Relaxed structures: amorphous Co70P17Zr13

A learned potential made each cell by melting and quenching, and DFT then relaxed it at 0 K.

A cell of the glass, with its volume free (Co69P17Zr13), relaxed in r2SCAN:
99
Lattice="10.7053 0 0 0 10.7053 0 0 0 10.7053" pbc="T T T"
Co 3.228 2.847 0.028
P 8.811 4.709 0.011
P 8.75 1.258 0.095
Zr 6.455 6.189 0.309
Co 4.258 9.548 0.431
Co 6.702 0.356 0.647
Zr 6.679 3.108 0.622
Zr 0.074 2.923 0.696
Co 0.165 5.627 0.777
Co 6.346 8.603 0.784
Co 4.187 5.033 0.917
Co 10.611 0.326 1.069
Co 10.571 8.046 1.15
Co 4.254 0.988 1.166
P 8.308 7.801 1.544
Co 2.151 4.1 1.616
Co 2.174 6.462 1.684
Co 2.149 1.425 1.937
Zr 2.274 9.39 1.991
Co 4.424 7.415 2.239
Co 8.424 1.395 2.256
Co 4.195 3.055 2.354
P 6.053 1.391 2.481
Zr 8.591 5.399 2.596
Co 5.298 9.763 2.609
Co 7.624 9.808 2.624
Co 5.713 5.119 2.84
P 0.477 7.164 2.962
Co 6.656 7.514 3.134
P 9.763 3.026 3.193
Co 0.466 4.916 3.155
Co 0.007 0.767 3.299
Co 7.017 3.214 3.429
Co 3.366 5.162 3.408
Co 9.188 8.049 3.517
Co 4.031 0.891 3.598
Zr 1.622 2.74 3.968
Co 2.452 7.248 4.073
Co 0.514 9.187 4.151
P 9.038 10.244 4.251
Co 2.125 0.06 4.415
Co 3.853 9.043 4.359
Co 6.36 0.819 4.533
Co 4.91 6.77 4.469
Co 8.827 1.776 4.686
Co 6.203 9.214 4.9
Zr 4.655 3.188 5.002
Co 0.071 6.748 5.043
P 1.575 5.18 5.136
Co 7.04 5.239 5.137
P 8.648 6.687 5.131
Zr 9.804 4.225 5.631
P 7.263 3.107 5.657
Co 4.34 0.14 5.941
Co 9.648 8.793 5.943
P 2.497 1.475 6.086
Co 3.434 5.685 6.117
Co 7.941 0.077 6.176
Zr 10.645 0.65 6.335
Co 7.192 7.643 6.406
Zr 1.716 8.354 6.444
P 5.618 6.1 6.53
Co 4.612 8.012 6.534
Co 1.685 3.482 6.558
Co 6.13 1.594 6.879
Co 8.592 2.204 7.143
Co 5.544 4.09 7.176
Co 1.128 5.842 7.38
Co 6.118 9.799 7.354
Co 3.807 2.445 7.537
P 3.744 9.556 7.718
Co 9.803 7.21 7.766
Co 8.502 9.381 7.814
P 10.494 3.007 7.938
Co 2.131 0.37 7.977
Zr 7.844 5.203 8.108
Co 3.13 4.543 8.17
Co 0.143 9.364 8.283
Co 2.957 6.973 8.388
P 6.67 2.817 8.631
Co 5.093 6.044 8.723
Co 7.237 7.692 8.812
Co 7.591 0.771 8.851
Co 1.746 2.626 8.944
Co 10.402 1.002 9.106
Co 10.522 4.903 9.085
Co 4.925 8.328 9.13
Zr 4.694 0.873 9.231
Co 8.754 2.96 9.448
Co 4.931 3.864 9.547
Co 0.788 7.252 9.513
Co 2.568 9.094 9.478
P 6.504 9.717 9.578
Co 2.102 5.198 10.109
Co 9.129 6.773 10.164
Co 2.023 0.758 10.403
Zr 8.894 9.434 10.367
P 0.738 9.529 10.445
Co 3.611 7.195 10.701

A cell of the glass, with its volume free (Co71P17Zr13), relaxed in r2SCAN:
101
Lattice="10.7553 0 0 0 10.7553 0 0 0 10.7553" pbc="T T T"
Co 4.856 1.13 0.004
Co 1.371 5.588 0.053
Co 8.154 4.466 0.178
Co 9.872 6.151 0.228
Co 7.686 6.768 0.382
Co 10.505 3.528 0.478
Zr 8.119 1.839 0.611
Zr 6.83 9.255 0.65
Co 9.709 9.126 0.862
Co 6.019 5.013 0.963
Zr 1.956 1.431 1.098
Co 1.587 9.431 1.159
Co 10.219 0.599 1.333
Co 4.123 3.343 1.402
Co 3.991 10.052 1.441
Co 1.972 4.27 1.821
P 4.441 7.972 1.815
P 6.132 0.706 1.949
Co 6.416 3.018 2.201
Co 3.824 5.847 2.198
Zr 0.868 6.885 2.404
Co 6.3 7.053 2.447
P 10.705 2.774 2.494
Zr 8.779 4.799 2.605
Co 8.868 7.772 2.569
Co 8.216 10.482 2.597
Co 4.179 1.454 2.72
Co 0.121 9.575 2.958
P 5.864 5.096 3.241
Co 2.803 8.493 3.174
Co 2.325 0.006 3.452
Co 8.644 2.074 3.509
Co 2.229 2.636 3.516
Co 10.719 0.934 3.759
Zr 5.171 9.821 3.807
Co 4.398 3.592 3.912
P 7.256 8.251 3.94
Co 6.454 1.401 4.028
Co 2.106 5.148 4.117
P 10.128 8.129 4.399
Co 7.006 3.792 4.51
Co 10.098 6.05 4.451
Co 0.145 3.349 4.732
Co 7.148 6.188 4.849
Zr 4.329 6.882 4.828
Co 1.532 7.53 4.941
Zr 8.509 10.359 5.17
Co 4.123 1.109 5.269
Co 1.603 1.303 5.328
P 8.932 4.532 5.351
Co 2.766 9.525 5.546
Co 0.353 9.784 5.476
Co 2.841 3.398 5.712
P 5.647 2.57 5.796
Co 8.093 2.28 5.875
Co 6.472 8.514 5.923
Co 10.24 1.321 6.248
Co 5.249 4.656 6.241
Co 6.415 0.542 6.363
P 4.755 9.855 6.436
Zr 0.585 5.397 6.541
P 3.234 5.308 6.665
Zr 8.863 7.515 6.753
Co 7.566 4.694 7.032
P 6.302 6.529 6.972
P 2.92 1.457 7.072
Co 9.704 3.366 7.185
Co 2.611 7.346 7.21
Co 1.173 0.214 7.434
P 0.961 8.742 7.374
Co 1.307 2.946 7.584
Co 9.742 9.913 7.733
Co 4.876 8.172 7.756
Co 8.357 1.083 7.886
Co 6.485 2.618 7.859
Co 4.767 0.687 8.133
Co 7.269 9.631 8.086
Co 3.037 9.685 8.112
Co 4.546 6.012 8.415
Zr 4.115 3.35 8.509
Co 2.218 5.28 8.68
Co 0.346 7.041 8.704
Co 8.791 5.812 8.801
Co 8.338 3.386 9.007
Co 6.808 7.502 9.001
Co 10.651 4.525 9.073
Co 2.508 1.344 9.219
Zr 10.537 1.547 9.242
Co 6.474 5.043 9.245
P 6.627 0.697 9.364
Co 9.048 8.174 9.505
Co 0.819 9.725 9.544
Co 5.056 9.483 9.648
P 1.717 3.359 9.89
Co 8.781 10.479 9.921
Zr 2.977 7.69 10.031
P 3.03 10.335 10.26
Co 5.962 3.106 10.383
Co 3.749 5.026 10.596
Co 5.304 6.956 10.732
P 0.501 7.844 10.747

A cell of the glass, with its volume free (Co69P17Zr13), relaxed in r2SCAN:
99
Lattice="10.6849 0 0 0 10.6849 0 0 0 10.6849" pbc="T T T"
Co 3.154 6.55 0.24
Co 3.074 9.021 0.389
Co 10.055 3.662 0.452
Co 0.755 1.563 0.599
P 7.947 4.587 0.565
Co 7.04 9.821 0.617
Zr 8.845 0.879 0.84
Co 0.434 9.629 1.013
Co 0.608 5.604 1.145
Co 3.309 1.209 1.208
Co 5.935 1.445 1.265
Zr 7.148 7.383 1.319
Co 9.983 7.613 1.621
P 4.467 5.54 1.691
Co 4.987 9.684 1.7
Co 1.653 7.624 1.755
Co 6.469 4.872 2.039
Co 4.084 7.64 2.184
Co 1.608 3.011 2.286
Co 9.019 5.634 2.327
P 10.218 2.317 2.446
Co 8.338 3.28 2.41
Co 8.898 9.498 2.605
Co 2.6 9.762 2.631
Co 2.443 5.458 2.758
Co 0.35 0.353 2.929
Zr 4.314 3.167 2.857
Co 6.768 10.45 2.951
P 6.739 2.118 3.154
P 2.444 1.25 3.383
Co 4.59 0.589 3.463
Co 10.561 4.197 3.499
Co 0.448 8.776 3.468
Co 8.682 1.05 3.719
P 7.285 6.097 3.708
Co 0.386 6.406 3.713
Co 6.468 8.164 3.662
Co 2.409 7.673 4.038
Co 9.029 7.659 4.069
Co 4.359 8.993 4.132
Co 6.638 4.054 4.323
Zr 4.782 6.12 4.422
Co 2.247 3.737 4.498
Co 8.928 5.386 4.983
Co 1.911 10.064 4.973
Zr 0.395 1.907 5.136
Co 7.637 9.623 5.056
Co 10.029 9.96 5.114
Co 8.624 3.085 5.21
Co 6.352 1.726 5.296
Co 3.279 1.626 5.412
Co 2.449 5.767 5.634
Co 4.555 3.655 5.706
Co 0.269 4.669 5.745
Co 0.415 7.657 5.817
Co 4.867 10.522 5.77
P 8.489 0.805 5.892
P 5.803 8.517 5.946
Co 7.529 7.101 5.953
Zr 3.05 8.142 6.553
Zr 6.915 4.57 6.97
P 4.337 5.347 7.069
P 0.745 9.535 7.214
Co 6.765 10.589 7.205
Co 1.522 0.896 7.32
Co 9.826 3.449 7.326
Zr 2.197 3.465 7.317
P 0.965 6.067 7.341
P 3.639 0.484 7.428
Co 5.261 1.953 7.415
Co 9.355 5.955 7.368
Zr 8.939 8.816 7.424
Co 9.883 0.905 7.499
Co 7.686 2.152 7.452
Co 5.663 6.996 7.633
Co 4.924 9.252 7.936
Co 2.817 5.882 8.477
Co 4.408 3.686 8.601
Co 2.517 9.753 8.67
Co 7.685 6.883 8.915
Co 0.505 2.312 9.092
Co 0.235 4.867 9.079
Co 8.013 0.241 9.157
P 9.022 2.222 9.218
Co 8.384 4.31 9.156
P 3.542 7.846 9.156
P 6.967 8.98 9.194
Co 2.951 1.653 9.275
Co 0.023 10.289 9.341
Co 6.642 2.447 9.61
Zr 0.855 7.606 9.594
Zr 5.031 0.136 9.855
Zr 5.591 5.335 9.949
Co 5.335 8.073 10.26
Co 9.361 6.193 10.42
P 1.971 0.061 10.464
Co 9.096 8.819 10.452
P 4.612 2.629 10.598
Zr 2.373 4.023 10.613

A cell of the glass, with its volume free (Co71P17Zr13), relaxed in r2SCAN:
101
Lattice="10.7239 0 0 0 10.7239 0 0 0 10.7239" pbc="T T T"
Co 10.291 3.409 0.298
P 10.586 5.782 0.438
Zr 6.898 0.288 0.763
Co 5.492 2.783 0.77
Co 0.676 1.075 1.028
Co 2.859 2.31 1.053
Co 5.037 6.51 1.082
Co 9.201 7.468 1.089
Co 9.524 9.901 1.138
Co 3.758 10.55 1.442
P 5.278 8.829 1.492
Co 7.931 3.591 1.551
P 2.993 6.21 1.602
Co 1.494 9.741 1.584
Co 9.16 1.654 1.683
Co 1.461 4.635 1.656
Co 7.54 6.087 1.714
P 6.005 4.628 1.916
Co 3.973 4.338 2.249
Co 9.692 4.97 2.324
Co 7.298 8.615 2.295
P 4.511 1.688 2.419
Zr 0.802 7.433 2.548
Co 3.489 8.123 2.533
Co 0.563 2.686 2.612
Co 6.711 1.961 2.948
Co 2.276 1.002 3.106
P 9.281 8.91 3.052
Co 8.144 0.129 3.233
Co 10.68 0.12 3.348
Co 2.63 3.269 3.636
Co 7.418 4.648 3.706
Zr 5.894 6.863 3.723
Co 8.786 6.829 3.761
Zr 5.125 10.13 3.837
Co 3.043 5.892 3.852
Co 2.038 9.499 3.948
Zr 9.176 2.618 4.114
Zr 0.667 4.949 4.369
Co 4.642 1.871 4.617
Co 4.785 4.397 4.582
P 3.65 7.937 4.667
Co 7.646 9.205 4.849
P 6.527 3.023 4.893
Co 10.31 8.498 4.901
Co 0.91 1.981 5.001
P 2.893 0.627 5.242
Co 6.994 0.912 5.343
P 8.766 5.163 5.374
Co 9.295 0.331 5.547
Co 1.62 7.439 5.492
Co 0.768 10.228 5.82
Co 5.622 8.41 5.986
Co 6.564 5.035 6.126
Co 7.716 7.186 6.175
Co 3.066 9.245 6.327
Zr 2.877 3.199 6.368
Co 10.077 6.648 6.387
Co 8.193 3.061 6.479
Zr 4.106 6.145 6.503
Co 10.544 4.111 6.635
P 10.296 1.974 6.748
Co 5.685 2.729 6.849
P 1.388 5.746 6.908
Co 9.041 9.141 6.871
Zr 4.881 0.354 7.05
Co 2.103 0.813 7.307
Co 8.528 5.218 7.674
Zr 0.56 8.537 7.881
P 7.123 8.673 7.86
Zr 7.899 0.912 7.97
Co 10.523 0.295 8.095
Co 6.401 6.427 8.144
Co 4.815 8.444 8.238
Co 2.629 7.28 8.254
P 7.049 3.766 8.39
Co 4.876 4.272 8.352
Co 2.511 4.768 8.544
P 2.969 9.775 8.45
Co 0.882 2.623 8.572
Co 8.934 7.297 8.635
Co 9.401 3.296 8.7
Co 0.034 5.638 8.765
Co 3.451 2.385 8.975
Co 6.256 10.175 9.165
Co 5.761 1.996 9.313
Co 4.435 6.317 9.403
Co 8.886 9.494 9.436
Co 1.933 0.67 9.786
Co 4.274 0.271 9.901
Co 9.616 1.171 10.148
Co 8.652 5.278 10.158
P 0.239 10.044 10.166
Co 7.846 2.679 10.276
P 1.784 3.534 10.309
Co 6.305 4.859 10.336
Co 1.904 6.114 10.399
Zr 6.902 7.738 10.429
Co 0.307 7.934 10.479
Co 3.85 4.435 10.635
Zr 3.101 8.417 10.638
